Relaxed surfaces of Al13Na3Te20 (R3)

Miller indices refer to the conventional cell with roughly a = 14.7 Å, c = 17.8 Å. A slab's termination, or an adsorbate's site, needn't be the most stable one. Unless it was free, the lattice is the bulk crystal's, which may come from another functional.

A (11-20) slab (26 Al, 6 Na and 40 Te atoms), relaxed in r2SCAN+rVV10 with the first 28 atoms held:
72
Lattice="10.3663 0 0 -0.0105 14.6564 0 0 0 29.5181" pbc="T T F"
Te 4.431 5.524 12.182
Te 5.925 9.127 12.185
Al 9.613 2.081 12.616
Al 0.756 12.594 12.61
Te 6.984 2.549 12.903
Al 0.075 7.442 12.903
Te 3.38 12.119 12.903
Te 0.668 4.152 13.35
Te 9.696 10.52 13.356
Te 0.004 0.003 14.045
Te 7.799 6.438 14.743
Te 2.571 8.23 14.742
Na 2.517 1.896 14.776
Na 7.839 12.784 14.8
Al 6.855 4.029 15.14
Al 3.509 10.649 15.143
Te 5.173 0.008 15.481
Te 4.375 4.239 16
Te 5.985 10.426 15.997
Na 5.195 7.328 16.466
Te 8.578 2.594 16.557
Te 1.771 12.062 16.558
Al 8.756 6.67 17.143
Al 1.593 7.983 17.142
Al 6.903 0.655 17.309
Te 0.761 5.452 17.298
Te 9.594 9.201 17.303
Al 3.449 13.995 17.312
Te 2.496 1.024 7.266
Te 7.795 13.625 7.298
Na 7.47 5.471 7.653
Te 5.15 7.438 8.11
Te 4.23 11.452 8.622
Na 5.075 14.543 8.641
Te 6.108 2.999 8.709
Al 3.56 2.776 8.837
Al 6.73 11.841 8.855
Te 1.871 4.793 9.076
Te 8.515 9.884 9.1
Al 1.504 0.573 9.615
Al 8.816 14.059 9.629
Te 9.606 1.905 9.938
Te 0.734 12.737 9.929
Al 3.488 6.726 9.963
Al 6.858 7.986 9.971
Te 8.445 6.001 10.554
Te 1.894 8.647 10.609
Al 6.501 4.305 10.999
Al 3.842 10.342 10.973
Te 3.366 1.434 11.274
Te 6.968 13.21 11.303
Al 2.425 3.92 11.543
Al 7.922 10.738 11.553
Te 1.948 1.393 17.863
Te 8.443 13.338 17.94
Al 3.874 3.179 18.413
Al 6.529 11.544 18.41
Te 3.457 8.606 18.824
Al 7.789 3.613 18.941
Te 6.987 6.057 18.911
Al 2.544 11.042 18.94
Te 5.893 1.814 19.477
Te 4.438 12.842 19.482
Al 0.813 5.211 19.958
Al 9.501 9.306 19.981
Al 0.228 0.31 20.098
Te 3.32 4.738 20.392
Te 7.002 9.916 20.35
Te 9.691 3.122 20.621
Te 0.712 11.298 20.721
Te 10.145 7.161 21.362
Na 2.331 8.705 21.698

A (11-20) slab (26 Al, 6 Na and 40 Te atoms), relaxed in r2SCAN+rVV10 with the first 23 atoms held:
72
Lattice="10.3663 0 0 -0.0105 14.6564 0 0 0 28.7867" pbc="T T F"
Te 7.002 13.365 11.625
Te 4.431 5.524 12.182
Te 5.925 9.127 12.185
Al 9.613 2.081 12.616
Al 0.756 12.594 12.61
Te 6.984 2.549 12.903
Al 0.075 7.442 12.903
Te 3.38 12.119 12.903
Te 0.668 4.152 13.35
Te 9.696 10.52 13.356
Te 0.004 0.003 14.045
Te 7.799 6.438 14.743
Te 2.571 8.23 14.742
Na 2.517 1.896 14.776
Na 7.839 12.784 14.8
Al 6.855 4.029 15.14
Al 3.509 10.649 15.143
Te 5.173 0.008 15.481
Te 4.375 4.239 16
Te 5.985 10.426 15.997
Na 5.195 7.328 16.466
Te 8.578 2.594 16.557
Te 1.771 12.062 16.558
Te 2.534 0.992 7.244
Te 7.753 13.78 7.44
Na 7.597 5.429 7.674
Na 2.858 9.346 7.671
Te 5.193 7.365 8.078
Te 6.075 3.074 8.687
Al 3.526 2.782 8.82
Te 4.252 11.73 8.807
Na 5.162 0.076 8.886
Al 6.786 12.006 9.033
Te 1.847 4.8 9.063
Te 8.473 9.98 9.146
Al 1.5 0.576 9.589
Al 8.763 14.166 9.803
Te 9.651 1.988 9.938
Te 0.648 12.76 9.936
Al 3.512 6.667 9.977
Al 6.876 8.029 9.985
Te 8.438 6.028 10.544
Te 1.926 8.668 10.508
Al 6.507 4.306 11.01
Al 3.852 10.362 11.042
Te 3.355 1.434 11.255
Al 2.416 3.914 11.551
Al 7.876 10.836 11.64
Te 0.744 5.446 17.224
Al 8.774 6.686 17.192
Al 1.571 7.964 17.194
Te 9.607 9.205 17.225
Al 6.875 0.707 17.337
Al 3.471 13.951 17.34
Te 1.944 1.323 17.882
Te 8.413 13.349 17.894
Al 3.843 3.15 18.433
Al 6.517 11.519 18.435
Te 6.986 6.073 18.922
Te 3.376 8.582 18.901
Al 7.82 3.635 18.983
Al 2.528 11.018 18.986
Te 5.9 1.835 19.503
Te 4.449 12.82 19.504
Al 0.015 0.047 19.911
Al 0.838 5.272 19.914
Al 9.522 9.387 19.917
Te 3.349 4.788 20.324
Te 7.006 9.865 20.314
Te 9.756 3.137 20.601
Te 0.599 11.516 20.603
Te -0.003 7.327 21.262

A (10-10) slab (39 Al, 9 Na and 60 Te atoms), relaxed in r2SCAN+rVV10 with the first 69 atoms held:
108
Lattice="14.6639 0 0 0 17.9458 0 0 0 30.9348" pbc="T T F"
Te 7.332 0.116 11.629
Al 7.332 5.842 11.629
Te 1.142 5.977 11.631
Te 7.332 11.834 11.629
Na 3.562 14.945 11.643
Al 13.348 10.507 11.727
Te 13.942 16.859 12.06
Te 5.041 3.759 12.43
Al 9.571 1.242 12.584
Na 1.873 2.981 12.591
Al 11.571 4.525 12.557
Al 11.738 13.428 12.656
Te 3.097 17.941 12.757
Te 10.985 10.877 12.905
Al 5.386 1.242 13.092
Te 9.171 3.759 13.213
Te 11.727 7.072 13.338
Al 14.371 7.224 13.446
Te 0.452 9.741 13.478
Te 13.364 2.99 13.637
Te 6.054 14.954 13.868
Te 7.779 8.188 14.012
Al 7.045 10.699 14.047
Te 4.4 10.877 14.155
Te 1.84 14.17 14.284
Al 12.714 16.681 14.406
Te 3.655 7.072 14.582
Te 10.426 17.941 14.734
Al 4.409 4.525 14.837
Al 4.24 13.428 14.932
Na 9.229 14.945 14.887
Al 2.237 16.681 14.902
Te 12.377 14.17 15.059
Te 6.614 1.09 15.435
Te 2.578 2.99 15.85
Al 6.018 7.446 15.766
Na 10.894 2.981 15.876
Te 0 6.098 15.863
Al 0 11.824 15.863
Te 8.473 11.959 15.864
Te 0 17.816 15.863
Al 6.016 16.489 15.961
Te 6.61 4.895 16.294
Te 12.373 9.741 16.663
Al 2.239 7.224 16.817
Na 9.205 8.963 16.824
Al 4.239 10.507 16.79
Al 4.406 1.464 16.889
Te 10.429 5.977 16.99
Te 3.654 16.859 17.139
Al 12.718 7.224 17.325
Te 1.839 9.741 17.447
Te 4.395 13.054 17.571
Al 7.039 13.206 17.679
Te 7.784 15.723 17.711
Te 6.032 8.972 17.87
Te 13.386 2.99 18.101
Te 0.447 14.17 18.245
Al 14.377 16.681 18.28
Te 11.732 16.859 18.389
Te 9.171 2.206 18.517
Al 5.382 4.717 18.639
Te 10.987 13.054 18.815
Te 3.094 5.977 18.967
Na 1.897 2.981 19.12
Al 9.569 4.717 19.135
Al 11.741 10.507 19.07
Al 11.572 1.464 19.165
Te 5.045 2.206 19.292
Na 11.178 9.302 7.805
Te 12.39 15.72 8.133
Te 10.019 11.947 8.462
Al 11.571 13.695 9.475
Te 13.514 8.87 9.698
Te 0.433 2.181 9.799
Te 11.77 4.904 9.907
Te 9.218 8.151 10.004
Te 10.972 1.157 10.342
Al 11.797 16.596 10.459
Al 11.609 7.463 10.709
Al 9.414 10.707 10.719
Al 14.148 4.304 10.811
Te 13.759 13.016 10.95
Te 9.985 14.906 11.397
Al 13.325 1.384 11.513
Te 13.948 7.157 19.684
Al 7.411 17.811 19.927
Te 1.246 0.018 19.966
Al 13.317 13.405 20.013
Te 7.346 5.712 20.117
Al 13.387 4.652 20.205
Te 9.996 8.935 20.215
Te 7.126 12.418 20.192
Al 14.185 1.692 20.813
Te 13.758 10.885 20.763
Al 9.404 13.344 20.984
Na 1.56 15.094 20.995
Al 11.618 16.462 21.041
Al 11.802 7.299 21.282
Te 11.013 4.795 21.367
Te 9.191 15.875 21.646
Te 11.866 1.061 21.813
Te 0.497 3.775 21.879
Na 7.837 10.161 22.081
Te 13.331 14.875 22.149
Al 11.545 10.277 22.215
Te 10.081 12.108 23.209
Te 12.229 8.244 23.613

A (02-21) slab (26 Al, 6 Na and 40 Te atoms), relaxed in r2SCAN+rVV10 with the first 22 atoms held:
72
Lattice="14.6564 0 0 -7.3207 12.6971 0 0 0 27.2509" pbc="T T F"
Al 0.657 9.605 12.004
Te 5.521 0.196 12.379
Te 12.117 1.467 12.363
Te 2.595 7.802 12.358
Al -3.009 10.537 12.541
Al 6.671 7.993 12.941
Te 1.802 11.673 13.246
Te 8.228 3.192 13.396
Na 1.894 3.259 13.39
Te -1.336 8.723 13.411
Te 6.04 10.469 13.412
Te 9.202 7.4 13.557
Al 3.578 9.776 13.855
Al 10.646 2.656 14.266
Te -2.595 4.891 14.418
Te 5.451 6.148 14.437
Te -4.777 11.228 14.441
Al 7.981 5.376 14.791
Te 0.005 1.499 15.499
Te 4.236 2.447 15.463
Te 1.352 5.563 15.641
Al 9.409 8.916 15.724
Te -6.3 11.619 7.344
Te 2.087 3.128 7.49
Te 12.717 1.81 8.337
Te 2.698 6.987 8.329
Te 4.86 0.588 8.41
Al 0.598 1.281 8.438
Al -4.538 11.746 9.167
Te 4.296 10.749 9.384
Al 2.294 4.718 9.501
Te 0.162 9.946 9.515
Te 8.868 1.142 9.627
Al -1.831 3.577 10.12
Al 4.026 8.232 10.123
Na 7.241 10.3 10.081
Al -0.665 12.321 10.061
Te 10.667 5.072 10.243
Na -1.654 7.413 10.375
Te 6.469 7.286 10.492
Te -4.157 9.522 10.456
Al 3.905 1.611 10.671
Te 1.464 0.633 10.991
Al 3.191 12.299 11.056
Te 0.128 4.858 11.153
Al 9.903 2.9 11.26
Te 4.192 4.044 11.284
Al -0.621 4.044 16.007
Al -3.102 12.467 15.996
Te 10.447 1.028 16.301
Al -0.322 8.74 16.269
Te -0.709 11.652 16.303
Te 3.171 9.24 16.379
Na 5.428 11.378 16.397
Na 7.399 1.954 16.605
Al 5.214 7.623 16.626
Al 11.107 5.57 16.782
Al 3.107 4.432 17.128
Te 8.658 4.816 17.237
Te -3.254 8.126 17.267
Te 7.319 9.135 17.291
Al 12.573 1.792 17.472
Al 0.952 1.025 17.983
Al 4.177 1.788 18.314
Te -4.345 12.03 18.324
Te -1.83 4.282 18.376
Te 4.81 5.825 18.45
Na 8.833 7.299 19.062
Te 13.511 0.195 19.238
Te 2.06 3.122 19.18
Al -1.236 11.666 19.185
Te 6.366 1.789 19.513
